Relaxed structures: P63/mmc VP(10-10) on Pm-3m LaPd3(110)

4 cells of VP(10-10) on 3 of LaPd3(110), with [0001] along [1-10]; the film is strained by +0.0% and −4.5% in the plane and +2.8% along its normal. The learned potential PET-MAD placed the film on the substrate, for up to three pairs of terminations. DFT then relaxed up to 6 Å on each side of the interface, with the rest of the substrate held and the rest of the film rigid, and the same atoms of each slab alone.

The strained slab of P63/mmc VP(10-10) alone (40 P and 40 V atoms), relaxed in r2SCAN+rVV10:
80
Lattice="0 5.9167 0 -12.5512 0 0 0 0 26.88" pbc="T T F"
P -9.933 2.489 6.861
P -6.795 2.489 6.861
P -3.657 2.489 6.861
P -0.519 2.489 6.861
V -11.501 1.064 7.929
V -8.364 1.064 7.929
V -5.226 1.064 7.929
V -2.088 1.064 7.929
V -11.501 3.914 7.929
V -8.364 3.914 7.929
V -5.226 3.914 7.929
V -2.088 3.914 7.929
P -9.932 5.447 8.751
P -6.795 5.447 8.751
P -3.657 5.447 8.751
P -0.519 5.447 8.751
P -11.501 2.489 9.716
P -8.363 2.489 9.716
P -5.226 2.489 9.716
P -2.088 2.489 9.716
V -9.932 0.997 10.64
V -6.795 0.997 10.64
V -3.656 0.997 10.64
V -0.519 0.997 10.64
V -9.932 3.981 10.64
V -6.794 3.981 10.64
V -3.657 3.981 10.64
V -0.519 3.981 10.64
P -11.501 5.447 11.589
P -8.363 5.447 11.589
P -5.225 5.447 11.589
P -2.088 5.447 11.589
P -9.932 2.489 12.494
P -6.794 2.489 12.494
P -3.656 2.489 12.494
P -0.519 2.489 12.494
V -11.501 1.01 13.44
V -8.363 1.01 13.44
V -5.225 1.01 13.44
V -2.088 1.01 13.44
V -11.501 3.968 13.44
V -8.363 3.968 13.44
V -5.225 3.968 13.44
V -2.088 3.968 13.44
P -9.932 5.448 14.386
P -6.794 5.448 14.386
P -3.656 5.448 14.386
P -0.519 5.448 14.386
P -11.502 2.489 15.272
P -8.364 2.489 15.272
P -5.226 2.489 15.272
P -2.088 2.489 15.272
V -9.934 1.025 16.217
V -6.796 1.025 16.217
V -3.658 1.025 16.217
V -0.52 1.025 16.217
V -9.934 3.951 16.218
V -6.796 3.951 16.218
V -3.659 3.951 16.218
V -0.521 3.951 16.218
P -11.501 5.446 17.095
P -8.363 5.446 17.095
P -5.226 5.446 17.095
P -2.088 5.446 17.095
P -9.935 2.489 18.127
P -6.797 2.489 18.127
P -3.659 2.489 18.127
P -0.522 2.489 18.127
V -11.506 0.929 18.894
V -8.368 0.929 18.894
V -5.23 0.929 18.894
V -2.093 0.929 18.894
V -11.506 4.045 18.895
V -8.368 4.045 18.895
V -5.231 4.045 18.895
V -2.093 4.045 18.895
P -9.935 5.446 20.012
P -6.797 5.446 20.012
P -3.659 5.446 20.012
P -0.522 5.446 20.012

The interface (12 La, 40 P, 36 Pd and 40 V atoms), relaxed in r2SCAN+rVV10:
128
Lattice="0 5.9167 0 -12.5512 0 0 0 0 38.4" pbc="T T F"
Pd -10.461 0.977 6.596
Pd -6.277 0.977 6.596
Pd -2.094 0.977 6.596
La -12.546 2.943 7.511
La -8.363 2.943 7.511
La -4.179 2.943 7.511
Pd -8.368 5.822 7.869
Pd -4.184 5.822 7.869
Pd 0 5.822 7.869
Pd -10.458 4.38 9.127
Pd -6.275 4.38 9.127
Pd -2.091 4.38 9.127
Pd -10.457 1.546 9.231
Pd -6.274 1.546 9.231
Pd -2.09 1.546 9.231
Pd -12.549 2.982 10.59
Pd -8.365 2.982 10.59
Pd -4.182 2.982 10.59
La -8.367 5.916 10.675
La -4.183 5.916 10.675
La 0 5.916 10.675
Pd -10.459 1.479 12.12
Pd -6.276 1.479 12.12
Pd -2.092 1.479 12.12
Pd -10.459 4.438 12.12
Pd -6.276 4.438 12.12
Pd -2.092 4.438 12.12
Pd -8.367 0.011 13.552
La -8.367 3.016 13.6
La -12.542 2.937 13.661
La -4.193 2.938 13.661
Pd -12.527 5.85 13.652
Pd -4.208 5.85 13.652
Pd -2.092 1.255 14.9
Pd -10.533 1.375 14.928
Pd -6.202 1.376 14.928
Pd -2.092 4.454 14.952
Pd -10.431 4.502 15.146
Pd -6.303 4.502 15.146
La -8.367 0.506 16.392
Pd -8.367 3.321 16.945
La -3.958 5.735 16.854
La -0.224 5.735 16.854
Pd -11.434 2.771 17.065
Pd -5.299 2.771 17.064
Pd -2.091 2.778 17.061
Pd -10.111 5.196 18.088
Pd -6.622 5.195 18.088
P -3.676 2.532 18.718
P -0.506 2.532 18.719
P -9.881 2.55 18.757
P -6.852 2.55 18.757
V -8.366 1.046 19.739
V -11.471 1.087 19.733
V -5.262 1.087 19.732
V -2.091 1.084 19.717
V -2.091 3.966 19.748
V -11.532 3.916 19.848
V -5.2 3.916 19.848
V -8.367 3.948 19.869
P -3.66 5.483 20.575
P -0.521 5.483 20.575
P -9.953 5.475 20.681
P -6.78 5.475 20.681
P -2.091 2.503 21.546
P -11.501 2.48 21.603
P -8.366 2.485 21.61
P -5.231 2.48 21.603
V -9.935 1.01 22.528
V -6.798 1.01 22.528
V -3.645 1.01 22.492
V -0.536 1.01 22.492
V -9.941 3.988 22.506
V -6.792 3.988 22.506
V -3.658 3.996 22.472
V -0.524 3.996 22.472
P -2.091 5.455 23.446
P -11.518 5.46 23.452
P -8.366 5.457 23.463
P -5.214 5.46 23.452
P -9.935 2.502 24.354
P -6.797 2.502 24.354
P -3.659 2.502 24.354
P -0.521 2.502 24.354
V -11.504 1.023 25.3
V -8.366 1.023 25.3
V -5.228 1.023 25.3
V -2.09 1.023 25.3
V -11.504 3.982 25.3
V -8.366 3.982 25.3
V -5.228 3.982 25.3
V -2.091 3.982 25.3
P -9.935 5.461 26.247
P -6.797 5.461 26.247
P -3.659 5.461 26.247
P -0.521 5.461 26.247
P -11.505 2.503 27.132
P -8.367 2.503 27.132
P -5.229 2.503 27.132
P -2.091 2.503 27.132
V -9.937 1.038 28.077
V -6.799 1.038 28.077
V -3.661 1.038 28.077
V -0.523 1.038 28.077
V -9.937 3.965 28.078
V -6.799 3.965 28.078
V -3.662 3.965 28.078
V -0.524 3.965 28.078
P -11.504 5.46 28.955
P -8.366 5.46 28.955
P -5.228 5.46 28.955
P -2.091 5.46 28.955
P -9.938 2.502 29.987
P -6.8 2.502 29.987
P -3.662 2.502 29.987
P -0.525 2.502 29.987
V -11.509 0.943 30.755
V -8.371 0.943 30.755
V -5.233 0.943 30.755
V -2.095 0.943 30.755
V -11.509 4.058 30.755
V -8.371 4.058 30.755
V -5.234 4.058 30.755
V -2.096 4.058 30.755
P -9.938 5.459 31.872
P -6.8 5.459 31.872
P -3.662 5.459 31.872
P -0.525 5.459 31.872

The interface (12 La, 40 P, 36 Pd and 40 V atoms), relaxed in r2SCAN+rVV10:
128
Lattice="0 5.9167 0 -12.5512 0 0 0 0 38.4" pbc="T T F"
Pd -10.456 1.39 6.707
Pd -6.272 1.39 6.707
Pd -2.088 1.39 6.707
Pd -10.457 4.548 6.709
Pd -6.273 4.548 6.709
Pd -2.089 4.548 6.709
La -8.367 2.969 7.761
La -4.183 2.969 7.761
La 0.001 2.969 7.761
Pd -12.548 0.011 7.952
Pd -8.364 0.011 7.952
Pd -4.18 0.011 7.952
Pd -10.458 1.533 9.465
Pd -6.274 1.533 9.465
Pd -2.09 1.533 9.465
Pd -10.458 4.392 9.464
Pd -6.274 4.392 9.464
Pd -2.09 4.392 9.464
La -8.368 0.003 10.824
La -4.184 0.003 10.824
La 0 0.003 10.824
Pd -12.549 2.963 10.876
Pd -8.365 2.963 10.876
Pd -4.181 2.963 10.876
Pd -10.444 1.47 12.337
Pd -6.244 1.491 12.311
Pd -6.244 4.432 12.311
Pd -10.445 4.453 12.337
Pd -2.087 1.477 12.358
Pd -2.087 4.446 12.359
La -12.523 2.961 13.748
Pd -8.391 0.003 13.835
Pd -0.006 0.003 13.824
La -8.349 2.962 13.839
Pd -4.02 0.003 13.916
La -4.114 2.962 13.904
Pd -6.222 1.326 15.056
Pd -6.223 4.598 15.056
Pd -10.462 1.377 15.212
Pd -10.463 4.547 15.211
Pd -1.987 1.446 15.355
Pd -1.987 4.476 15.355
Pd -12.423 2.959 16.845
La -12.474 0.002 16.858
La -8.084 0.004 16.993
La -4.257 0.004 17.016
Pd -9.319 2.963 17.064
Pd -6.194 2.962 17.088
P -1.434 2.964 18.542
P -4.469 2.963 18.577
P -10.929 2.964 18.693
P -7.746 2.963 18.751
V -9.347 1.528 19.711
V -6.116 1.517 19.656
V -2.931 1.539 19.684
V -12.459 1.554 19.75
V -9.347 4.398 19.712
V -6.116 4.41 19.656
V -2.931 4.388 19.684
V -12.458 4.372 19.751
P -7.723 0.005 20.432
P -4.528 0.005 20.43
P -10.9 0.005 20.535
P -1.424 0.005 20.548
P -12.423 2.963 21.535
P -9.287 2.963 21.497
P -6.135 2.963 21.45
P -2.998 2.963 21.484
V -10.844 1.469 22.42
V -7.704 1.469 22.371
V -4.571 1.468 22.371
V -1.445 1.469 22.419
V -10.844 4.457 22.419
V -7.704 4.457 22.371
V -4.571 4.459 22.371
V -1.445 4.458 22.419
P -9.263 0.005 23.345
P -6.138 0.005 23.336
P -3.017 0.005 23.349
P -12.42 0.005 23.357
P -10.846 2.963 24.249
P -7.708 2.963 24.249
P -4.571 2.963 24.249
P -1.433 2.963 24.249
V -12.415 1.484 25.195
V -9.277 1.484 25.195
V -6.14 1.484 25.195
V -3.002 1.484 25.195
V -12.415 4.442 25.195
V -9.277 4.442 25.195
V -6.14 4.442 25.195
V -3.002 4.442 25.195
P -10.846 0.005 26.142
P -7.708 0.005 26.142
P -4.571 0.005 26.142
P -1.433 0.005 26.142
P -12.416 2.963 27.027
P -9.278 2.963 27.027
P -6.141 2.963 27.027
P -3.003 2.963 27.027
V -10.848 1.499 27.973
V -7.71 1.499 27.973
V -4.572 1.499 27.973
V -1.435 1.499 27.973
V -10.848 4.425 27.974
V -7.711 4.425 27.974
V -4.573 4.425 27.974
V -1.435 4.425 27.974
P -12.415 0.004 28.85
P -9.277 0.004 28.85
P -6.14 0.004 28.85
P -3.002 0.004 28.85
P -10.849 2.963 29.882
P -7.712 2.963 29.882
P -4.574 2.963 29.882
P -1.436 2.963 29.882
V -12.42 1.404 30.649
V -9.282 1.404 30.649
V -6.145 1.404 30.649
V -3.007 1.404 30.649
V -12.421 4.519 30.65
V -9.283 4.519 30.65
V -6.145 4.519 30.65
V -3.007 4.519 30.65
P -10.849 0.004 31.767
P -7.712 0.004 31.767
P -4.574 0.004 31.767
P -1.436 0.004 31.767
